Relaxed crystal structures

Y7AlW8O32 (P1), relaxed in r2SCAN+U:
{"group": "P1", "cell": {"a": 9.708, "b": 9.342, "c": 9.488, "alpha": 60.65, "beta": 58.14, "gamma": 60.43}, "sites": [["W", "1a", 0.0118, 0.9834, 0.9999], ["Y", "1a", 0.5274, 0.4641, 0.4884], ["Y", "1a", 0.2373, 0.25, 0.788], ["Y", "1a", 0.7415, 0.7641, 0.2704], ["Y", "1a", 1.0081, 0.0004, 0.4946], ["Y", "1a", 0.4848, 0.5204, 0.0242], ["Y", "1a", 0.2928, 0.2074, 0.2089], ["Y", "1a", 0.7553, 0.7394, 0.7477], ["W", "1a", 0.8744, 0.3732, 0.1283], ["W", "1a", 0.6246, 0.1196, 0.3801], ["W", "1a", 0.3765, 0.8653, 0.6247], ["W", "1a", 0.1333, 0.6183, 0.8722], ["Al", "1a", 0.4111, 0.8398, 0.1488], ["W", "1a", 0.1316, 0.6054, 0.3792], ["W", "1a", 0.8953, 0.3607, 0.6264], ["W", "1a", 0.6412, 0.1141, 0.8805], ["O", "1a", 1.0039, 0.1942, 0.0133], ["O", "1a", 0.7839, 0.0063, 0.2037], ["O", "1a", 0.2346, 0.0006, 0.787], ["O", "1a", 0.9775, 0.7733, 0.0088], ["O", "1a", 0.2721, 0.5021, 0.7061], ["O", "1a", 0.513, 0.7043, 0.5022], ["O", "1a", 0.4648, 0.2422, 0.536], ["O", "1a", 0.7618, 0.518, 0.2618], ["O", "1a", 0.2301, -0.0092, 0.2532], ["O", "1a", -0.005, 0.7649, 0.504], ["O", "1a", 0.7401, 0.4898, 0.7849], ["O", "1a", 0.5387, 0.257, 0.0199], ["O", "1a", 0.5105, 0.7656, 0.9667], ["O", "1a", 0.2509, 0.4622, 0.2386], ["O", "1a", 0.046, 0.2293, 0.4715], ["O", "1a", 0.7864, 0.9564, 0.7533], ["O", "1a", 0.1169, 0.8198, 0.1528], ["O", "1a", 0.8863, 0.1267, 0.8444], ["O", "1a", 0.6938, 0.3122, 0.6583], ["O", "1a", 0.3578, 0.6364, 0.3144], ["O", "1a", 0.4255, 0.1447, 0.9004], ["O", "1a", 0.9099, 0.5801, 0.4283], ["O", "1a", 0.0971, 0.4064, 0.5984], ["O", "1a", 0.5768, 0.9088, 0.1138], ["O", "1a", 0.8148, 0.1672, 0.3644], ["O", "1a", 0.6549, 0.3539, 0.1807], ["O", "1a", 0.3314, 0.6507, 0.8501], ["O", "1a", 0.1696, 0.8412, 0.6601], ["O", "1a", 0.1092, 0.3915, 0.065], ["O", "1a", 0.6098, 0.8914, 0.5662], ["O", "1a", 0.9239, 0.5631, 0.9067], ["O", "1a", 0.4246, 0.0639, 0.4065]]}

Y7AlW8O32 (P1), relaxed in r2SCAN+U:
{"group": "P1", "cell": {"a": 9.514, "b": 9.341, "c": 9.339, "alpha": 62.3, "beta": 59.12, "gamma": 61.92}, "sites": [["W", "1a", 0.0158, 0.9919, 0.9997], ["Y", "1a", 0.5428, 0.4637, 0.4667], ["Y", "1a", 0.2276, 0.2653, 0.7939], ["Y", "1a", 0.7574, 0.7474, 0.2562], ["Y", "1a", 0.9788, 0.0196, 0.538], ["Y", "1a", 0.4824, 0.5182, 0.04], ["Y", "1a", 0.2607, 0.2382, 0.2188], ["Y", "1a", 0.7693, 0.7319, 0.7226], ["Al", "1a", 0.8742, 0.3394, 0.1626], ["W", "1a", 0.624, 0.1228, 0.3821], ["W", "1a", 0.3831, 0.8675, 0.6212], ["W", "1a", 0.142, 0.6225, 0.8601], ["W", "1a", 0.3755, 0.8787, 0.1274], ["W", "1a", 0.1245, 0.6222, 0.3846], ["W", "1a", 0.8784, 0.3708, 0.6392], ["W", "1a", 0.6333, 0.1155, 0.8921], ["O", "1a", 0.9836, 0.2025, 0.0108], ["O", "1a", 0.7917, 0.9935, 0.2186], ["O", "1a", 0.2264, 0.0157, 0.7849], ["O", "1a", 1.0006, 0.79, 0.0187], ["O", "1a", 0.3058, 0.487, 0.7135], ["O", "1a", 0.5108, 0.7199, 0.4866], ["O", "1a", 0.4724, 0.2336, 0.5543], ["O", "1a", 0.77, 0.5195, 0.2435], ["O", "1a", 0.2237, 0.9913, 0.2974], ["O", "1a", 0.9982, 0.7932, 0.4902], ["O", "1a", 0.743, 0.4766, 0.8168], ["O", "1a", 0.506, 0.2793, 0.013], ["O", "1a", 0.5311, 0.7573, 0.9645], ["O", "1a", 0.2242, 0.49, 0.234], ["O", "1a", 0.0417, 0.2477, 0.4788], ["O", "1a", 0.7325, 0.9829, 0.747], ["O", "1a", 0.1692, 0.8457, 0.1395], ["O", "1a", 0.8667, 0.1264, 0.8409], ["O", "1a", 0.6898, 0.3194, 0.6598], ["O", "1a", 0.3554, 0.6395, 0.312], ["O", "1a", 0.3949, 0.1043, 0.9499], ["O", "1a", 0.8825, 0.5972, 0.46], ["O", "1a", 0.0882, 0.4353, 0.603], ["O", "1a", 0.5823, 0.9202, 0.1079], ["O", "1a", 0.828, 0.1684, 0.3663], ["O", "1a", 0.6445, 0.3456, 0.2012], ["O", "1a", 0.3462, 0.6676, 0.8424], ["O", "1a", 0.1667, 0.8399, 0.6663], ["O", "1a", 0.0965, 0.3825, 0.0489], ["O", "1a", 0.5985, 0.8986, 0.5783], ["O", "1a", 0.94, 0.6607, 0.8577], ["O", "1a", 0.4215, 0.0783, 0.404]]}
